Relaxed point defects in Ca2Ta2O7 (Fd-3m)

Each is one defect in a periodic cell, named by the atoms that it adds and removes. Nearby atoms may have rearranged, and its site needn't be the most stable one. Unless it was free, the lattice is the bulk crystal's, which may come from another functional.

One O vacancy (Ca16O55Ta16, charge +2), relaxed in r2SCAN:
87
Lattice="0 10.4317 0 -10.4317 0 0 0 0 10.4317" pbc="T T T"
Ta -5.228 0.008 0.006
Ta -2.597 2.601 0.009
Ta -10.426 5.206 0.008
Ta -7.827 7.832 0.005
O -1.304 3.911 0.74
O -6.523 9.13 0.74
O -6.053 1.302 1.304
O -1.779 1.305 1.305
O -3.914 3.278 1.304
O -9.13 4.378 1.305
O -7.155 6.518 1.305
O -3.911 6.521 1.304
O -0.669 6.52 1.303
O -9.127 8.652 1.303
O -3.912 9.764 1.303
O -6.527 3.906 1.864
O -1.302 9.13 1.864
Ta -2.597 0.004 2.603
Ta -5.23 2.601 2.602
Ta -7.832 5.203 2.602
Ca -2.637 5.248 2.618
Ta -10.424 7.839 2.601
Ca -5.184 7.791 2.622
Ca -7.675 10.285 2.748
Ca -0.146 2.752 2.752
O -3.913 1.304 3.274
O -9.13 6.519 3.275
O -1.304 0.743 3.91
O -6.523 1.867 3.909
O -8.565 3.911 3.912
O -4.538 3.903 3.904
O -6.529 5.895 3.904
O -1.297 7.143 3.902
O -9.69 9.13 3.908
O -3.29 9.135 3.903
O -1.351 3.958 3.958
O -6.474 9.081 3.959
O -9.13 1.305 4.38
O -3.913 6.519 4.501
Ta -10.426 0.008 5.204
Ta -7.832 2.6 5.205
Ca -2.64 2.619 5.246
Ta -5.219 5.214 5.215
Ca -0.009 5.244 5.246
Ca -7.812 7.793 5.25
Ta -2.603 7.824 5.213
Ca -5.188 10.42 5.249
O -6.529 3.902 5.899
O -1.296 9.136 5.896
O -7.155 1.302 6.518
O -3.913 1.304 6.519
O -0.669 1.304 6.519
O -9.128 3.277 6.52
O -3.913 4.498 6.52
O -9.129 6.519 6.52
O -5.934 6.52 6.519
O -1.893 6.52 6.52
O -3.912 8.539 6.52
O -9.127 9.763 6.517
O -1.297 3.903 7.143
O -6.529 9.135 7.143
Ta -7.832 0.006 7.837
Ta -10.427 2.604 7.838
Ca -5.186 2.62 7.793
Ca -7.813 5.245 7.793
Ta -2.609 5.213 7.827
Ta -5.217 7.827 7.824
Ca -0.015 7.789 7.792
Ca -2.64 10.42 7.791
O -3.912 6.52 8.542
O -9.131 1.3 8.654
O -6.524 0.742 9.13
O -1.302 1.868 9.131
O -9.688 3.907 9.132
O -3.292 3.904 9.137
O -6.473 3.959 9.083
O -1.294 5.895 9.134
O -6.527 7.14 9.137
O -8.563 9.129 9.13
O -4.537 9.136 9.136
O -1.35 9.082 9.081
O -3.913 1.304 9.761
O -9.127 6.517 9.761
Ca -7.678 2.757 10.293
Ca -0.142 10.291 10.282
Ca -5.182 5.248 10.418
Ca -2.641 7.796 10.422

One O vacancy (Ca16O55Ta16, charge +1, atomic moments summing to 0.2 μB), relaxed in r2SCAN:
87
Lattice="0 10.4317 0 -10.4317 0 0 0 0 10.4317" pbc="T T T"
Ta -5.222 0.004 0.003
Ta -2.603 2.605 0.004
Ta -10.429 5.212 0.004
Ta -7.825 7.827 0.002
O -1.302 3.91 0.724
O -6.523 9.131 0.724
O -5.979 1.305 1.302
O -1.848 1.304 1.304
O -3.912 3.297 1.304
O -9.128 4.453 1.303
O -7.136 6.52 1.305
O -3.912 6.52 1.304
O -0.689 6.52 1.303
O -9.128 8.584 1.304
O -3.912 9.743 1.302
O -6.523 3.91 1.88
O -1.303 9.13 1.882
Ta -2.604 0.003 2.605
Ta -5.222 2.605 2.605
Ta -7.828 5.21 2.605
Ca -2.624 5.233 2.612
Ta -10.427 7.831 2.604
Ca -5.2 7.805 2.615
Ca -0.084 2.689 2.691
Ca -7.74 10.348 2.689
O -3.913 1.304 3.295
O -9.129 6.519 3.296
O -1.303 0.726 3.91
O -6.524 1.883 3.908
O -8.549 3.91 3.91
O -4.524 3.907 3.909
O -1.325 3.932 3.933
O -6.524 5.909 3.909
O -1.302 7.129 3.907
O -9.707 9.13 3.91
O -6.5 9.107 3.933
O -3.304 9.13 3.908
O -9.13 1.304 4.457
O -3.913 6.519 4.505
Ta -10.429 0.004 5.211
Ta -7.827 2.604 5.212
Ca -2.627 2.613 5.233
Ta -5.218 5.215 5.215
Ca -0.004 5.231 5.232
Ca -7.819 7.807 5.235
Ta -2.605 7.824 5.213
Ca -5.202 10.426 5.234
O -6.524 3.908 5.912
O -1.302 9.131 5.91
O -7.135 1.302 6.518
O -3.913 1.303 6.519
O -0.689 1.304 6.52
O -9.129 3.297 6.519
O -3.913 4.501 6.52
O -9.13 6.519 6.52
O -5.932 6.519 6.519
O -1.898 6.519 6.52
O -3.912 8.534 6.52
O -9.128 9.743 6.519
O -1.302 3.908 7.13
O -6.524 9.13 7.129
Ta -7.829 0.003 7.829
Ta -10.429 2.606 7.83
Ca -5.2 2.613 7.807
Ca -7.82 5.232 7.807
Ta -2.609 5.214 7.825
Ta -5.217 7.825 7.823
Ca -0.008 7.804 7.807
Ca -2.626 10.426 7.807
O -3.912 6.519 8.538
O -9.129 1.303 8.583
O -6.521 0.727 9.128
O -1.302 1.883 9.131
O -9.704 3.91 9.129
O -6.499 3.933 9.107
O -3.304 3.908 9.132
O -1.3 5.909 9.13
O -6.523 7.127 9.132
O -8.548 9.13 9.13
O -4.523 9.13 9.131
O -1.325 9.107 9.107
O -3.912 1.303 9.742
O -9.128 6.52 9.743
Ca -0.082 10.35 10.346
Ca -7.74 2.694 10.352
Ca -5.198 5.233 10.425
Ca -2.627 7.808 10.427

One Ca vacancy (Ca15O56Ta16, charge -2), relaxed in r2SCAN:
87
Lattice="0 10.4317 0 -10.4317 0 0 0 0 10.4317" pbc="T T T"
Ca -2.567 7.868 0.025
O -1.3 3.914 0.706
O -6.518 9.132 0.708
O -5.888 1.307 1.297
O -3.925 3.338 1.294
O -9.129 4.544 1.302
O -7.094 6.506 1.296
O -3.915 6.518 1.31
O -0.709 6.52 1.299
O -3.911 9.723 1.3
O -1.981 1.356 1.353
O -9.074 8.45 1.353
O -8.93 1.5 1.495
O -6.513 3.919 1.913
O -1.359 9.073 1.988
Ta -2.597 0.006 2.599
Ta -5.216 2.606 2.604
Ca -0.023 2.57 2.565
Ta -7.826 5.217 2.605
Ca -2.606 5.218 2.607
Ta -10.427 7.832 2.594
Ca -5.214 7.824 2.611
Ca -7.866 10.401 2.563
O -3.926 1.299 3.338
O -9.133 6.506 3.34
O -1.3 0.713 3.912
O -6.513 1.915 3.914
O -8.516 3.916 3.913
O -4.5 3.915 3.912
O -1.31 3.918 3.915
O -6.516 5.93 3.912
O -1.297 7.093 3.924
O -9.72 9.131 3.91
O -6.514 9.121 3.915
O -3.338 9.135 3.924
O -9.128 1.304 4.54
O -3.912 6.518 4.501
Ta -10.429 -0.001 5.213
Ca -5.212 0 5.214
Ta -7.826 2.605 5.216
Ca -2.61 2.611 5.212
Ca -10.429 5.22 5.213
Ta -5.214 5.218 5.213
Ca -7.821 7.822 5.215
Ta -2.601 7.829 5.209
O -6.514 3.914 5.925
O -1.301 9.131 5.887
O -7.091 1.298 6.502
O -3.913 1.313 6.515
O -0.709 1.303 6.517
O -9.131 3.34 6.503
O -3.912 4.503 6.515
O -9.118 6.517 6.516
O -5.929 6.517 6.515
O -1.913 6.517 6.513
O -3.917 8.517 6.511
O -9.128 9.721 6.516
O -1.295 3.928 7.087
O -6.505 9.135 7.088
Ta -7.831 0.001 7.83
Ca -5.215 2.61 7.818
Ta -0.001 2.603 7.828
Ca -7.821 5.214 7.819
Ta -2.603 5.22 7.824
Ta -5.212 7.83 7.819
Ca -2.555 0.036 7.865
Ca -10.405 7.866 7.865
O -9.071 1.36 8.44
O -3.918 6.514 8.513
O -1.498 8.934 8.932
O -6.518 0.71 9.128
O -1.355 1.983 9.072
O -9.721 3.914 9.127
O -6.511 3.918 9.118
O -3.336 3.926 9.13
O -1.301 5.89 9.127
O -6.504 7.095 9.131
O -8.448 9.077 9.072
O -4.545 9.126 9.13
O -3.909 1.301 9.718
O -9.128 6.52 9.72
Ta -5.212 0.001 10.429
Ca -7.858 2.564 10.4
Ta -2.6 2.604 10.43
Ta -10.429 5.217 10.429
Ca -5.214 5.219 10.429
Ta -7.826 7.831 10.427

One Ca vacancy (Ca15O56Ta16, charge -3, atomic moments summing to 0.8 μB), relaxed in r2SCAN:
87
Lattice="0 10.4317 0 -10.4317 0 0 0 0 10.4317" pbc="T T T"
Ca -2.563 7.872 0.03
O -1.296 3.913 0.71
O -6.519 9.136 0.71
O -5.889 1.308 1.293
O -3.944 3.363 1.29
O -9.126 4.543 1.296
O -7.069 6.487 1.291
O -3.909 6.521 1.309
O -0.711 6.518 1.298
O -3.913 9.721 1.299
O -2.004 1.38 1.378
O -9.051 8.427 1.377
O -8.947 1.483 1.48
O -6.515 3.917 1.931
O -1.372 9.06 1.999
Ta -2.598 -0.001 2.601
Ta -5.205 2.604 2.601
Ca -0.024 2.567 2.565
Ta -7.827 5.227 2.602
Ca -2.607 5.218 2.608
Ca -5.213 7.822 2.608
Ta -0.001 7.832 2.599
Ca -7.867 10.401 2.564
O -3.943 1.299 3.363
O -9.133 6.488 3.364
O -1.3 0.715 3.914
O -6.524 1.92 3.901
O -8.512 3.907 3.901
O -4.494 3.917 3.915
O -1.315 3.911 3.908
O -6.514 5.937 3.915
O -1.291 7.072 3.946
O -9.717 9.132 3.913
O -6.52 9.115 3.908
O -3.36 9.141 3.947
O -9.13 1.302 4.538
O -3.913 6.518 4.497
Ta -10.429 0.001 5.214
Ca -5.216 -0.001 5.211
Ta -7.825 2.606 5.216
Ca -2.612 2.612 5.216
Ta -5.213 5.217 5.214
Ca 0 5.216 5.211
Ca -7.819 7.82 5.217
Ta -2.603 7.828 5.208
O -6.515 3.916 5.93
O -1.299 9.133 5.889
O -7.069 1.294 6.48
O -3.911 1.312 6.519
O -0.711 1.301 6.515
O -9.136 3.362 6.481
O -3.914 4.497 6.511
O -9.119 6.519 6.519
O -5.934 6.517 6.511
O -1.917 6.528 6.525
O -3.905 8.514 6.524
O -9.129 9.719 6.514
O -1.296 3.946 7.064
O -6.486 9.135 7.064
Ta -7.83 0.004 7.827
Ta -10.428 2.603 7.826
Ca -5.211 2.612 7.818
Ca -7.82 5.219 7.818
Ta -2.602 5.208 7.825
Ta -5.224 7.831 7.824
Ca -2.556 0.037 7.864
Ca -10.4 7.869 7.863
O -9.055 1.376 8.428
O -3.914 6.517 8.496
O -1.481 8.951 8.947
O -8.425 9.056 9.05
O -6.515 0.714 9.127
O -1.376 2.006 9.05
O -9.717 3.917 9.128
O -6.521 3.91 9.114
O -3.359 3.948 9.137
O -1.303 5.892 9.132
O -6.484 7.071 9.137
O -4.54 9.127 9.133
O -3.909 1.299 9.717
O -9.132 6.522 9.717
Ta -5.212 0.001 10.43
Ca -7.864 2.562 10.398
Ta -2.596 2.6 10.429
Ta -10.429 5.218 10.429
Ca -5.216 5.217 10.426
Ta -7.83 7.835 10.428

One Ta vacancy (Ca16O56Ta15, charge -5), loosely relaxed in r2SCAN:
87
Lattice="0 10.4317 0 -10.4317 0 0 0 0 10.4317" pbc="T T T"
Ca -10.431 0 0
Ta -5.215 0 0
Ca -7.794 2.636 0.037
Ta -2.615 2.617 0
Ta 0.001 5.216 0
Ta -7.814 7.815 0
O -1.287 3.89 0.72
O -6.541 9.143 0.72
O -3.942 3.301 1.244
O -7.129 6.489 1.244
O -9.127 1.303 1.303
O -5.906 1.295 1.298
O -1.891 1.307 1.306
O -9.136 4.526 1.299
O -3.92 6.51 1.28
O -0.72 6.547 1.285
O -9.123 8.539 1.306
O -3.884 9.711 1.284
O -6.523 3.908 1.89
O -1.304 9.127 1.89
Ca -7.793 0.039 2.636
Ta -2.615 0 2.616
Ca -10.393 2.636 2.635
Ta -10.431 7.815 2.617
Ta -5.175 2.694 2.693
Ca -2.731 5.215 2.734
Ta -7.737 5.255 2.691
Ca -5.217 7.697 2.732
O -3.941 1.243 3.296
O -9.187 6.49 3.297
O -4.307 3.819 3.82
O -6.612 6.123 3.819
O -1.285 0.722 3.887
O -6.517 1.895 3.915
O -8.536 3.914 3.915
O -1.278 3.92 3.922
O -1.241 7.132 3.942
O -9.71 9.146 3.888
O -6.511 9.151 3.921
O -3.297 9.19 3.943
O -3.817 6.614 4.303
O -9.134 1.297 4.527
Ta -10.431 0 5.216
Ca -2.733 2.73 5.214
Ca -0.001 5.215 5.217
Ca -7.7 7.696 5.213
Ta -2.691 7.74 5.175
Ca -5.216 10.43 5.216
Ta -7.738 2.692 5.256
O -1.296 9.135 5.906
O -6.612 3.819 6.127
O -7.132 1.243 6.491
O -3.92 1.277 6.51
O -0.72 1.287 6.544
O -9.188 3.299 6.491
O -9.153 6.51 6.51
O -1.895 6.517 6.517
O -3.913 8.536 6.517
O -9.145 9.711 6.545
O -3.816 4.304 6.612
O -6.125 6.614 6.611
O -1.239 3.945 7.137
O -6.486 9.191 7.138
Ca -5.214 2.731 7.698
Ca -7.699 5.217 7.7
Ta -2.693 5.175 7.739
Ta -5.256 7.738 7.74
Ta -7.815 0 7.816
Ta -10.431 2.616 7.816
Ca -0.037 7.796 7.796
Ca -2.636 10.393 7.797
O -9.126 1.305 8.543
O -3.909 6.522 8.54
O -6.545 0.722 9.148
O -1.306 1.893 9.126
O -9.709 3.885 9.148
O -6.509 3.921 9.15
O -1.295 5.906 9.134
O -8.538 9.125 9.127
O -4.524 9.136 9.135
O -1.302 9.129 9.129
O -3.3 3.944 9.19
O -6.488 7.13 9.188
O -3.889 1.289 9.711
O -9.142 6.542 9.712
Ca -5.214 5.215 10.43
Ca -2.636 7.796 10.395

One interstitial O atom (Ca16O57Ta16, charge -2), loosely relaxed in r2SCAN:
89
Lattice="0 10.4317 0 -10.4317 0 0 0 0 10.4317" pbc="T T T"
Ca -10.425 0.007 0.007
Ta -5.225 0.023 0.022
Ta -2.63 2.618 0.022
Ta -10.409 5.207 0.021
Ta -7.812 7.799 0.022
Ca -2.614 7.818 0.006
O -1.303 3.913 0.722
O -6.518 9.128 0.721
O -9.119 1.311 1.309
O -5.886 1.325 1.325
O -1.899 1.293 1.291
O -3.933 3.285 1.325
O -9.105 4.546 1.324
O -7.145 6.497 1.323
O -3.918 6.513 1.308
O -0.712 6.535 1.287
O -9.138 8.533 1.29
O -3.897 9.718 1.288
O -6.521 3.909 1.599
O -1.302 9.129 1.938
Ta -2.63 0.021 2.616
Ca 0 2.624 2.622
Ca -2.606 5.2 2.622
Ta -10.409 7.801 2.616
Ca -5.23 7.824 2.621
Ca -7.805 10.43 2.622
Ta -5.311 2.706 2.705
Ta -7.726 5.118 2.703
O -3.934 1.325 3.278
O -9.105 6.498 3.276
O -1.304 0.721 3.91
O -6.52 1.603 3.91
O -8.828 3.913 3.91
O -6.517 3.913 3.912
O -4.205 3.91 3.913
O -1.303 3.911 3.911
O -6.521 6.225 3.911
O -1.303 7.1 3.909
O -9.709 9.127 3.91
O -6.518 9.127 3.91
O -3.331 9.127 3.91
O -9.106 1.326 4.54
O -3.933 6.497 4.536
Ta -7.728 2.701 5.122
Ta -5.312 5.122 5.119
Ta -10.409 0.022 5.204
Ca -2.604 2.623 5.199
Ca -0.001 5.2 5.197
Ca -7.807 7.828 5.198
Ta -2.629 7.8 5.203
Ca -5.23 10.43 5.196
O -1.303 9.126 5.882
O -6.522 3.915 6.221
O -7.149 1.327 6.497
O -3.918 1.31 6.511
O -0.71 1.29 6.531
O -9.107 3.281 6.495
O -3.934 4.543 6.497
O -9.121 6.514 6.51
O -5.884 6.5 6.495
O -1.899 6.53 6.529
O -3.898 8.533 6.529
O -9.138 9.722 6.529
O -1.304 3.911 7.101
O -6.518 9.129 7.1
Ta -7.814 0.021 7.801
Ca -2.614 0.007 7.816
Ta -10.41 2.617 7.8
Ca -5.23 2.625 7.823
Ca -7.807 5.202 7.825
Ta -2.63 5.206 7.801
Ca -10.425 7.817 7.814
Ta -5.224 7.804 7.801
O -9.139 1.292 8.532
O -3.897 6.534 8.535
O -6.519 0.722 9.126
O -1.304 1.94 9.127
O -9.709 3.912 9.126
O -6.519 3.912 9.125
O -3.331 3.913 9.127
O -1.302 5.884 9.125
O -6.519 7.1 9.125
O -8.49 9.128 9.126
O -4.546 9.129 9.125
O -1.303 9.128 9.126
O -3.9 1.293 9.721
O -9.138 6.531 9.72
Ca -7.807 2.624 10.426
Ca -5.231 5.2 10.429

One interstitial O atom (Ca16O57Ta16, charge -3, atomic moments summing to 0.8 μB), loosely relaxed in r2SCAN:
89
Lattice="0 10.4317 0 -10.4317 0 0 0 0 10.4317" pbc="T T T"
Ca -10.421 0.009 0.002
Ta -5.226 0.027 0.025
Ta -2.634 2.62 0.024
Ta -10.405 5.207 0.024
Ca -5.235 5.197 0.002
Ta -7.81 7.796 0.025
Ca -2.617 7.815 0.004
O -1.302 3.911 0.72
O -6.521 9.13 0.72
O -9.119 1.312 1.312
O -5.887 1.317 1.315
O -1.893 1.29 1.288
O -3.925 3.287 1.314
O -9.112 4.547 1.314
O -7.14 6.507 1.313
O -3.918 6.512 1.311
O -0.722 6.539 1.285
O -9.143 8.54 1.285
O -3.889 9.708 1.283
O -6.522 3.909 1.584
O -1.301 9.131 1.935
Ca -7.8 0.004 2.624
Ta -2.632 0.023 2.614
Ca -10.424 2.631 2.626
Ca -2.617 5.194 2.626
Ta -10.407 7.799 2.614
Ca -5.237 7.817 2.624
Ta -5.318 2.71 2.709
Ta -7.72 5.114 2.708
O -3.925 1.318 3.271
O -9.11 6.508 3.27
O -1.304 0.723 3.911
O -6.519 1.594 3.91
O -8.832 3.913 3.909
O -6.519 3.912 3.91
O -4.204 3.909 3.913
O -1.304 3.913 3.911
O -6.521 6.232 3.912
O -1.302 7.102 3.909
O -9.708 9.127 3.91
O -6.518 9.127 3.91
O -3.329 9.129 3.91
O -9.112 1.318 4.549
O -3.926 6.505 4.543
Ta -7.724 2.708 5.113
Ta -5.318 5.115 5.112
Ta -10.408 0.023 5.206
Ca -5.236 0.005 5.195
Ca -2.613 2.629 5.197
Ca -10.423 5.194 5.194
Ca -7.802 7.82 5.197
Ta -2.632 7.799 5.205
O -1.303 9.126 5.888
O -6.52 3.913 6.235
O -7.145 1.319 6.508
O -3.919 1.311 6.509
O -0.717 1.288 6.534
O -9.112 3.282 6.508
O -3.926 4.546 6.508
O -9.121 6.512 6.509
O -5.886 6.506 6.507
O -1.89 6.534 6.531
O -3.892 8.543 6.533
O -9.145 9.712 6.535
O -1.306 3.908 7.098
O -6.523 9.126 7.098
Ta -7.811 0.027 7.796
Ca -2.614 0.01 7.818
Ta -10.405 2.619 7.798
Ca -5.235 2.628 7.819
Ca -7.802 5.199 7.82
Ta -2.634 5.206 7.797
Ca -10.422 7.818 7.817
Ta -5.225 7.798 7.796
O -9.151 1.281 8.545
O -3.884 6.546 8.55
O -6.522 0.724 9.128
O -1.304 1.938 9.127
O -9.707 3.909 9.128
O -6.519 3.913 9.125
O -3.333 3.911 9.125
O -1.301 5.882 9.123
O -6.521 7.099 9.123
O -8.492 9.127 9.126
O -4.55 9.13 9.124
O -1.304 9.128 9.127
O -3.889 1.284 9.708
O -9.147 6.541 9.708
Ca -7.804 2.626 10.43

One interstitial Ca atom (Ca17O56Ta16, charge +2), loosely relaxed in r2SCAN:
89
Lattice="0 10.4317 0 -10.4317 0 0 0 0 10.4317" pbc="T T T"
Ca -0.067 0.024 0.005
Ca -5.19 5.148 0.005
Ta -0.076 5.139 0.105
O -6.566 9.082 0.649
O -1.387 3.827 0.776
O -6.009 1.24 1.227
O -2.035 1.206 1.181
O -4.01 3.179 1.181
O -3.976 9.639 1.228
O -9.121 1.306 1.29
O -7.11 6.522 1.268
O -3.909 6.527 1.29
O -9.126 8.538 1.268
O -9.156 4.53 1.398
O -0.684 6.491 1.399
O -6.563 3.904 1.856
O -1.314 9.083 1.857
Ta -5.384 2.522 2.505
Ca -5.295 7.817 2.529
Ta -2.692 10.265 2.504
Ca -7.83 10.353 2.53
Ta -7.777 5.288 2.618
Ta -10.359 7.871 2.617
Ca -9.974 2.719 2.708
Ca -2.495 5.677 2.71
Ca -2.403 2.815 2.774
O -3.997 1.219 3.167
O -9.049 6.598 3.357
O -1.377 0.809 3.806
O -4.406 3.839 3.804
O -6.399 5.911 3.848
O -9.735 9.248 3.849
O -6.56 1.873 3.885
O -6.513 9.134 3.873
O -3.341 9.089 3.886
O -8.439 3.985 3.967
O -1.204 4.013 3.991
O -1.229 7.21 3.969
O -9.146 1.413 4.509
O -3.802 6.502 4.51
Ca -5.188 0.027 5.129
Ta -0.072 0.124 5.118
Ta -5.091 5.144 5.118
Ca -7.786 7.862 5.218
Ta -7.772 2.635 5.271
Ca -10.333 5.314 5.289
Ta -2.579 7.876 5.272
Ca -2.493 2.721 5.644
O -6.394 3.869 5.885
O -1.346 9.254 5.886
O -5.851 6.464 6.444
O -9.182 9.795 6.443
O -7.106 1.288 6.507
O -3.907 1.308 6.506
O -0.679 1.421 6.467
O -3.795 4.536 6.466
O -3.927 8.542 6.507
O -9.044 3.372 6.58
O -9.061 6.587 6.567
O -1.843 6.603 6.581
O -6.573 9.074 7.069
O -1.226 3.989 7.186
Ta -5.273 7.761 7.746
Ta -7.887 10.374 7.745
Ca -5.294 2.543 7.801
Ta -10.359 2.636 7.85
Ca -7.79 5.235 7.844
Ta -2.579 5.288 7.85
Ca -10.413 7.856 7.845
Ca -2.672 10.353 7.801
O -9.125 1.289 8.524
O -3.927 6.522 8.524
O -6.566 0.674 9.068
O -1.316 1.872 9.052
O -6.515 3.89 9.113
O -3.343 3.899 9.053
O -6.575 7.077 9.055
O -8.57 9.073 9.055
O -4.541 9.079 9.07
O -1.326 9.131 9.113
O -9.739 3.868 9.23
O -1.348 5.908 9.231
O -3.976 1.238 9.605
O -9.186 6.461 9.769
Ta -2.698 2.516 10.235
Ca -7.831 2.546 10.335
Ca -2.67 7.817 10.335
Ta -5.308 10.339 10.323
Ta -7.889 7.759 10.354

One interstitial Ta atom (Ca16O56Ta17, charge +5), loosely relaxed in r2SCAN:
89
Lattice="0 10.4317 0 -10.4317 0 0 0 0 10.4317" pbc="T T T"
Ta -0.047 5.185 0.118
O -6.551 9.08 0.662
O -1.471 3.799 1.023
O -9.043 1.249 1.238
O -3.97 6.609 1.229
O -5.94 1.253 1.258
O -1.986 1.363 1.338
O -3.905 3.235 1.297
O -7.138 6.511 1.269
O -9.122 8.518 1.272
O -3.946 9.725 1.262
O -9.167 4.509 1.409
O -0.712 6.517 1.393
O -6.565 3.903 1.836
O -1.29 9.123 1.846
Ta -5.467 2.545 2.524
Ca -5.331 7.823 2.543
Ta -2.658 10.21 2.538
Ca -7.821 10.321 2.546
Ca -9.912 2.611 2.617
Ta -7.806 5.289 2.628
Ca -2.592 5.777 2.61
Ta -10.352 7.863 2.627
Ta -2.517 2.769 2.668
O -3.851 1.375 3.215
O -9.049 6.603 3.371
O -4.185 3.814 3.736
O -1.404 1.002 3.788
O -1.43 3.796 3.77
O -6.369 5.835 3.816
O -9.79 9.275 3.834
O -6.537 1.86 3.906
O -6.525 9.12 3.902
O -3.345 9.124 3.912
O -8.483 3.977 3.968
O -1.236 7.18 3.961
O -9.134 1.412 4.506
O -3.806 6.522 4.495
Ta -0.055 0.149 5.136
Ta -5.07 5.173 5.134
Ca -7.809 7.865 5.227
Ca -5.247 10.396 5.242
Ta -7.783 2.649 5.284
Ca -10.356 5.292 5.281
Ta -2.564 7.869 5.281
Ca -2.583 2.61 5.71
O -6.365 3.855 5.826
O -1.35 9.269 5.848
O -5.824 6.449 6.425
O -9.191 9.818 6.434
O -7.119 1.297 6.512
O -0.699 1.409 6.491
O -3.791 4.508 6.461
O -9.104 6.541 6.517
O -3.916 8.524 6.512
O -3.958 1.249 6.589
O -9.037 3.391 6.595
O -1.822 6.6 6.58
O -1.23 3.976 7.143
O -6.566 9.076 7.062
Ta -10.349 2.643 7.839
Ca -5.32 2.559 7.811
Ca -7.773 5.252 7.805
Ta -2.571 5.289 7.822
Ta -5.262 7.768 7.752
Ca -10.393 7.879 7.799
Ca -2.646 10.324 7.815
Ta -7.875 10.382 7.751
O -9.118 1.294 8.508
O -3.924 6.513 8.496
O -6.55 0.678 9.081
O -1.303 1.847 9.083
O -6.535 3.918 9.096
O -3.367 3.897 9.057
O -6.574 7.075 9.052
O -8.566 9.073 9.057
O -4.526 9.081 9.082
O -1.29 9.112 9.101
O -9.831 3.829 9.283
O -1.39 5.821 9.269
O -3.945 1.258 9.692
O -9.205 6.445 9.794
Ta -2.67 2.549 10.159
Ca -7.832 2.564 10.301
Ca -2.648 7.815 10.295
Ta -5.305 10.329 10.321
Ca -5.25 5.242 10.382
Ta -7.872 7.769 10.364
Ca -10.388 10.393 10.378

One interstitial Ta atom (Ca16O56Ta17, charge +4, atomic moments summing to 0.8 μB), loosely relaxed in r2SCAN:
89
Lattice="0 10.4317 0 -10.4317 0 0 0 0 10.4317" pbc="T T T"
Ta -0.112 5.188 0.106
O -6.513 9.027 0.686
O -1.582 3.975 0.901
O -4.072 3.193 1.122
O -4.01 6.654 1.186
O -9.051 1.24 1.267
O -5.981 1.201 1.278
O -7.164 6.467 1.278
O -0.734 6.603 1.331
O -9.095 8.532 1.286
O -3.898 9.829 1.302
O -1.94 1.521 1.381
O -9.271 4.496 1.435
O -6.656 3.858 1.843
O -1.256 9.227 1.879
Ta -5.486 2.532 2.492
Ta -2.611 3.057 2.585
Ta -7.878 5.257 2.634
Ca -2.612 5.909 2.585
Ca -5.351 7.816 2.561
Ta -10.364 7.908 2.614
Ca -7.805 10.316 2.565
Ta -2.587 10.371 2.61
Ca -9.992 2.524 2.677
O -3.811 1.525 3.259
O -9.12 6.569 3.359
O -4.289 3.975 3.613
O -1.404 3.809 3.788
O -6.454 5.851 3.831
O -1.293 0.772 3.907
O -6.533 1.843 3.911
O -1.265 7.24 3.931
O -6.519 9.113 3.926
O -9.694 9.207 3.89
O -3.317 9.222 3.938
O -8.52 3.94 3.981
O -9.1 1.361 4.543
O -3.865 6.602 4.464
Ta -5.091 5.188 5.084
Ta -10.419 0.065 5.211
Ca -7.821 7.856 5.237
Ta -7.77 2.628 5.29
Ca -10.363 5.286 5.266
Ta -2.582 7.908 5.265
Ca -5.253 10.391 5.265
Ca -2.521 2.524 5.634
O -6.353 3.85 5.809
O -1.304 9.204 5.934
O -3.76 4.495 6.354
O -5.827 6.45 6.422
O -7.096 1.289 6.537
O -0.66 1.356 6.532
O -9.107 6.516 6.521
O -1.838 6.566 6.506
O -3.909 8.533 6.534
O -9.124 9.73 6.502
O -3.932 1.24 6.575
O -9.018 3.365 6.611
O -1.215 3.939 7.106
O -6.528 9.075 7.089
Ta -2.564 5.256 7.75
Ca -5.302 2.546 7.801
Ca -7.797 5.23 7.826
Ta -5.252 7.736 7.761
Ca -10.392 7.85 7.813
Ca -2.628 10.319 7.823
Ta -7.824 10.377 7.805
Ta -10.34 2.627 7.858
O -9.09 1.29 8.533
O -3.918 6.466 8.468
O -3.355 3.853 8.966
O -6.512 0.66 9.118
O -1.285 1.843 9.099
O -6.537 3.892 9.092
O -6.57 7.05 9.057
O -4.504 9.026 9.119
O -8.541 9.074 9.098
O -1.27 9.114 9.11
O -1.364 5.851 9.172
O -9.823 3.846 9.279
O -3.92 1.2 9.637
O -9.207 6.449 9.794
Ta -2.708 2.53 10.142
Ca -7.832 2.55 10.327
Ca -2.634 7.816 10.277
Ca -5.243 5.204 10.384
Ta -7.87 7.734 10.375
Ta -5.256 10.278 10.372
Ca -10.365 10.395 10.374
